Relaxed structures: Au2AgZn

Films of Au2AgZn with (110) faces were cut to different thicknesses. Each has the bulk's composition, and bare surfaces. The in-plane lattice was held at the bulk's, and all atoms relaxed.

Au2AgZn (P4/mmm), relaxed in PBEsol:
{"group": "P4/mmm", "cell": {"a": 2.983, "c": 7.213}, "sites": [["Ag", "1a", 0, 0, 0], ["Au", "2h", 0.5, 0.5, 0.2712], ["Zn", "1b", 0, 0, 0.5]]}

Au2AgZn (P4/mmm), relaxed in r2SCAN+D3(BJ):
{"group": "P4/mmm", "cell": {"a": 2.995, "c": 7.21}, "sites": [["Ag", "1a", 0, 0, 0], ["Au", "2h", 0.5, 0.5, 0.2725], ["Zn", "1b", 0, 0, 0.5]]}

The (110) surface of Au2AgZn (P4/mmm), 4.2 Å film, relaxed in r2SCAN:
8
Lattice="7.2663 0 0 0 4.2621 0 0 0 15.1162" pbc="T T F"
Zn 3.633 2.131 6.245
Au 2.111 0 6.548
Au 5.156 0 6.548
Ag 0 2.131 6.62
Ag 0 0 8.496
Au 2.111 2.131 8.569
Au 5.156 2.131 8.569
Zn 3.633 0 8.871

The (110) surface of Au2AgZn (P4/mmm), 4.2 Å film, relaxed in PBEsol:
8
Lattice="7.2125 0 0 0 4.2194 0 0 0 15.1162" pbc="T T F"
Zn 3.606 2.11 6.241
Au 2.089 0 6.573
Au 5.124 0 6.573
Ag 0 2.11 6.63
Ag 0 0 8.486
Au 2.089 2.11 8.544
Au 5.124 2.11 8.544
Zn 3.606 0 8.875

The (110) surface of Au2AgZn (P4/mmm), 4.2 Å film, relaxed in r2SCAN+D3(BJ):
8
Lattice="7.2126 0 0 0 4.2341 0 0 0 15.1162" pbc="T T F"
Zn 3.606 2.117 6.243
Au 2.083 0 6.539
Au 5.13 0 6.539
Ag 0 2.117 6.602
Ag 0 0 8.514
Au 2.083 2.117 8.577
Au 5.13 2.117 8.577
Zn 3.606 0 8.873

The (110) surface of Au2AgZn (P4/mmm), 6.3 Å film, relaxed in r2SCAN:
12
Lattice="7.2663 0 0 0 4.2621 0 0 0 17.2323" pbc="T T F"
Zn 3.633 2.131 6.35
Au 2.043 0 6.535
Au 5.223 0 6.535
Ag 0 2.131 6.562
Ag 0 0 8.616
Zn 3.633 0 8.616
Au 2.012 2.131 8.616
Au 5.254 2.131 8.616
Au 2.043 0 10.697
Au 5.223 0 10.697
Ag 0 2.131 10.671
Zn 3.633 2.131 10.882

The (110) surface of Au2AgZn (P4/mmm), 6.3 Å film, relaxed in PBEsol:
12
Lattice="7.2125 0 0 0 4.2194 0 0 0 17.2323" pbc="T T F"
Zn 3.606 2.11 6.359
Au 2.01 0 6.563
Au 5.202 0 6.563
Ag 0 2.11 6.587
Ag 0 0 8.616
Zn 3.606 0 8.616
Au 1.993 2.11 8.616
Au 5.219 2.11 8.616
Ag 0 2.11 10.646
Au 2.01 0 10.669
Au 5.202 0 10.669
Zn 3.606 2.11 10.874

The (110) surface of Au2AgZn (P4/mmm), 6.3 Å film, relaxed in r2SCAN+D3(BJ):
12
Lattice="7.2126 0 0 0 4.2341 0 0 0 17.2323" pbc="T T F"
Zn 3.606 2.117 6.343
Au 2.021 0 6.529
Au 5.191 0 6.529
Ag 0 2.117 6.549
Ag 0 0 8.616
Zn 3.606 0 8.616
Au 1.995 2.117 8.616
Au 5.217 2.117 8.616
Au 2.021 0 10.704
Au 5.191 0 10.704
Ag 0 2.117 10.683
Zn 3.606 2.117 10.889

The (110) surface of Au2AgZn (P4/mmm), 8.5 Å film, relaxed in r2SCAN:
16
Lattice="7.2663 0 0 0 4.2621 0 0 0 19.3485" pbc="T T F"
Zn 3.633 2.131 6.32
Ag 0 2.131 6.503
Au 2.125 0 6.56
Au 5.142 0 6.56
Ag 0 0 8.545
Au 1.944 2.131 8.588
Au 5.322 2.131 8.588
Zn 3.633 0 8.738
Zn 3.633 2.131 10.611
Au 1.944 0 10.761
Au 5.322 0 10.761
Ag 0 2.131 10.803
Ag 0 0 12.845
Au 2.125 2.131 12.788
Au 5.142 2.131 12.788
Zn 3.633 0 13.028

The (110) surface of Au2AgZn (P4/mmm), 8.5 Å film, relaxed in PBEsol:
16
Lattice="7.2125 0 0 0 4.2194 0 0 0 19.3485" pbc="T T F"
Zn 3.606 2.11 6.345
Ag 0 2.11 6.539
Au 2.085 0 6.59
Au 5.127 0 6.59
Ag 0 0 8.563
Au 1.924 2.11 8.605
Au 5.288 2.11 8.605
Zn 3.606 0 8.729
Zn 3.606 2.11 10.619
Au 1.924 0 10.744
Au 5.288 0 10.744
Ag 0 2.11 10.785
Ag 0 0 12.809
Au 2.085 2.11 12.758
Au 5.127 2.11 12.758
Zn 3.606 0 13.003

The (110) surface of Au2AgZn (P4/mmm), 8.5 Å film, relaxed in r2SCAN+D3(BJ):
16
Lattice="7.2126 0 0 0 4.2341 0 0 0 19.3485" pbc="T T F"
Zn 3.606 2.117 6.32
Ag 0 2.117 6.5
Au 2.092 0 6.557
Au 5.12 0 6.557
Ag 0 0 8.56
Au 1.933 2.117 8.591
Au 5.28 2.117 8.591
Zn 3.606 0 8.729
Zn 3.606 2.117 10.62
Au 1.933 0 10.757
Au 5.28 0 10.757
Ag 0 2.117 10.789
Ag 0 0 12.849
Au 2.092 2.117 12.791
Au 5.12 2.117 12.791
Zn 3.606 0 13.028
